Relaxed structures: Fm-3m BaS(100) on P212121 BaSiO3(001)

5 cells of BaS(100) on 4 of BaSiO3(001), with [011] along [100]; the film is strained by +1.2% and −1.2% in the plane and +0.3% along its normal. The learned potential PET-MAD placed the film on the substrate, for up to three pairs of terminations. DFT then relaxed up to 6 Å on each side of the interface, with the rest of the substrate held and the rest of the film rigid, and the same atoms of each slab alone.

The interface (54 Ba, 72 O, 30 S and 24 Si atoms), relaxed in r2SCAN+rVV10:
180
Lattice="4.5694 0 0 0 22.3061 0 0 0 50.4" pbc="T T F"
O 3.473 2.272 7.67
O 3.473 7.848 7.67
O 3.473 13.425 7.67
O 3.473 19.001 7.67
Ba 1.258 3.793 7.96
Ba 1.258 9.37 7.96
Ba 1.258 14.946 7.96
Ba 1.258 20.523 7.96
O 3.467 5.154 8.457
O 3.467 10.731 8.457
O 3.467 16.308 8.457
O 3.467 21.884 8.457
Si 3.771 1.128 8.727
Si 3.771 6.704 8.727
Si 3.771 12.281 8.727
Si 3.771 17.857 8.727
O 0.84 1.173 9.107
O 0.84 6.749 9.107
O 0.84 12.326 9.107
O 0.84 17.902 9.107
O 3.126 1.515 10.236
O 3.126 7.092 10.236
O 3.126 12.668 10.236
O 3.126 18.245 10.236
Si 1.502 1.656 10.555
Si 1.502 7.233 10.555
Si 1.502 12.809 10.555
Si 1.502 18.386 10.555
O 1.205 3.227 10.744
O 1.205 8.803 10.744
O 1.205 14.38 10.744
O 1.205 19.956 10.744
Ba 3.545 4.535 11.41
Ba 3.545 10.111 11.41
Ba 3.545 15.688 11.41
Ba 3.545 21.264 11.41
O 1.159 0.664 11.76
O 1.159 6.241 11.76
O 1.159 11.817 11.76
O 1.159 17.394 11.76
O 3.412 3.43 13.794
O 3.412 9.006 13.794
O 3.412 14.583 13.794
O 3.412 20.159 13.794
Ba 1.054 1.756 14.117
Ba 1.054 7.333 14.117
Ba 1.054 12.909 14.117
Ba 1.054 18.486 14.117
O 3.398 0.448 14.705
O 3.398 6.024 14.705
O 3.398 11.601 14.705
O 3.398 17.177 14.705
Si 3.098 4.471 14.968
Si 3.098 10.048 14.968
Si 3.098 15.624 14.968
Si 3.098 21.201 14.968
O 1.476 4.358 15.337
O 1.476 9.934 15.337
O 1.476 15.511 15.337
O 1.476 21.087 15.337
O 3.761 4.007 16.426
O 3.761 9.584 16.426
O 3.761 15.16 16.426
O 3.761 20.737 16.426
Si 0.814 3.893 16.795
Si 0.814 9.47 16.795
Si 0.814 15.046 16.795
Si 0.814 20.623 16.795
O 1.114 2.341 17.058
O 1.114 7.917 17.058
O 1.114 13.494 17.058
O 1.114 19.07 17.058
Ba 3.339 1.032 17.645
Ba 3.339 6.609 17.645
Ba 3.339 12.185 17.645
Ba 3.339 17.762 17.645
O 1.127 4.935 17.969
O 1.127 10.512 17.969
O 1.127 16.088 17.969
O 1.127 21.665 17.969
O 3.533 2.226 20.023
O 3.409 13.198 20.016
O 3.502 18.821 19.993
O 3.436 7.72 20.102
Ba 1.24 20.496 20.25
Ba 1.251 14.926 20.267
Ba 1.274 3.819 20.369
Ba 1.279 9.383 20.369
O 3.455 21.861 20.582
O 3.461 16.201 20.804
Si 3.806 1.037 21.063
O 3.524 5.186 21.101
O 3.513 10.704 21.146
Si 3.8 17.733 21.12
Si 3.755 12.289 21.287
Si 3.753 6.758 21.356
O 0.855 1.005 21.452
O 0.856 17.75 21.482
O 0.788 12.561 21.637
O 0.77 7.033 21.771
O 3.135 1.343 22.557
O 3.137 18.168 22.583
O 3.068 12.847 22.693
O 3.046 7.228 22.784
Si 1.507 1.476 22.919
Si 1.504 18.311 22.915
O 1.212 19.878 23.024
O 1.209 3.037 23.088
Si 1.466 12.76 23.156
Si 1.463 7.124 23.313
Ba 3.553 21.088 23.679
Ba 3.536 4.266 23.777
O 1.155 14.203 23.788
Ba 3.51 15.646 23.806
Ba 3.503 10.011 23.916
O 1.158 8.542 23.992
O 1.197 0.429 24.082
O 1.224 5.774 24.13
O 1.198 11.501 24.078
O 1.175 17.346 24.137
Ba 1.164 13.467 26.626
Ba 1.187 0.51 26.719
S 3.469 2.737 26.688
Ba 1.171 18.109 26.694
S 3.463 20.444 26.695
Ba 1.193 4.983 26.832
Ba 1.183 9.15 26.844
S 3.458 15.809 26.821
S 3.467 7.063 26.871
S 3.463 11.331 26.862
S 1.181 0.349 29.93
S 1.177 13.678 29.919
Ba 3.462 15.897 29.945
S 1.178 18.169 29.921
Ba 3.464 20.399 29.922
Ba 3.467 2.581 29.95
S 1.182 4.794 29.983
Ba 3.466 7.03 30.017
S 1.18 9.229 29.999
Ba 3.463 11.47 29.984
Ba 1.179 0.322 33.159
S 3.464 2.553 33.159
Ba 1.179 4.783 33.159
S 3.464 7.014 33.159
Ba 1.179 9.245 33.159
S 3.464 11.475 33.159
Ba 1.179 13.706 33.159
S 3.464 15.936 33.159
Ba 1.179 18.167 33.159
S 3.464 20.398 33.159
S 1.179 0.322 36.362
Ba 3.464 2.553 36.362
S 1.179 4.783 36.362
Ba 3.464 7.014 36.362
S 1.179 9.245 36.362
Ba 3.464 11.475 36.362
S 1.179 13.706 36.362
Ba 3.464 15.936 36.362
S 1.179 18.167 36.362
Ba 3.464 20.398 36.362
Ba 1.183 0.327 39.569
S 3.465 2.559 39.578
Ba 1.183 4.788 39.569
S 3.465 7.02 39.578
Ba 1.183 9.249 39.569
S 3.465 11.481 39.578
Ba 1.183 13.71 39.569
S 3.465 15.942 39.578
Ba 1.183 18.172 39.569
S 3.465 20.404 39.578
S 1.181 0.323 42.702
Ba 3.467 2.553 42.708
S 1.181 4.784 42.702
Ba 3.467 7.014 42.708
S 1.181 9.246 42.702
Ba 3.467 11.475 42.708
S 1.181 13.707 42.702
Ba 3.467 15.936 42.708
S 1.181 18.168 42.702
Ba 3.467 20.398 42.708

The strained slab of Fm-3m BaS(100) alone (30 Ba and 30 S atoms), relaxed in r2SCAN+rVV10:
60
Lattice="4.5694 0 0 0 22.3061 0 0 0 30.24" pbc="T T F"
Ba 1.181 0.327 7.17
S 3.464 2.559 7.177
Ba 1.18 4.788 7.17
S 3.464 7.02 7.178
Ba 1.181 9.248 7.171
S 3.465 11.481 7.178
Ba 1.181 13.709 7.17
S 3.464 15.943 7.177
Ba 1.181 18.171 7.17
S 3.465 20.404 7.178
S 1.177 0.33 10.304
Ba 3.463 2.557 10.309
S 1.177 4.79 10.305
Ba 3.463 7.019 10.312
S 1.177 9.252 10.305
Ba 3.463 11.482 10.309
S 1.177 13.714 10.303
Ba 3.463 15.942 10.309
S 1.177 18.176 10.304
Ba 3.463 20.403 10.31
Ba 1.177 0.325 13.521
S 3.462 2.556 13.521
Ba 1.177 4.786 13.521
S 3.462 7.017 13.521
Ba 1.177 9.248 13.521
S 3.462 11.478 13.521
Ba 1.177 13.709 13.521
S 3.462 15.939 13.521
Ba 1.177 18.17 13.521
S 3.462 20.401 13.521
S 1.177 0.325 16.724
Ba 3.462 2.556 16.724
S 1.177 4.786 16.724
Ba 3.462 7.017 16.724
S 1.177 9.248 16.724
Ba 3.462 11.478 16.724
S 1.177 13.709 16.724
Ba 3.462 15.939 16.724
S 1.177 18.17 16.724
Ba 3.462 20.401 16.724
Ba 1.181 0.33 19.932
S 3.463 2.562 19.94
Ba 1.181 4.791 19.932
S 3.463 7.023 19.94
Ba 1.181 9.252 19.932
S 3.463 11.484 19.94
Ba 1.181 13.713 19.932
S 3.463 15.945 19.94
Ba 1.181 18.175 19.932
S 3.463 20.406 19.94
S 1.179 0.326 23.064
Ba 3.465 2.556 23.07
S 1.179 4.787 23.064
Ba 3.465 7.017 23.07
S 1.179 9.249 23.064
Ba 3.465 11.478 23.07
S 1.179 13.71 23.064
Ba 3.465 15.939 23.07
S 1.179 18.171 23.064
Ba 3.465 20.4 23.07
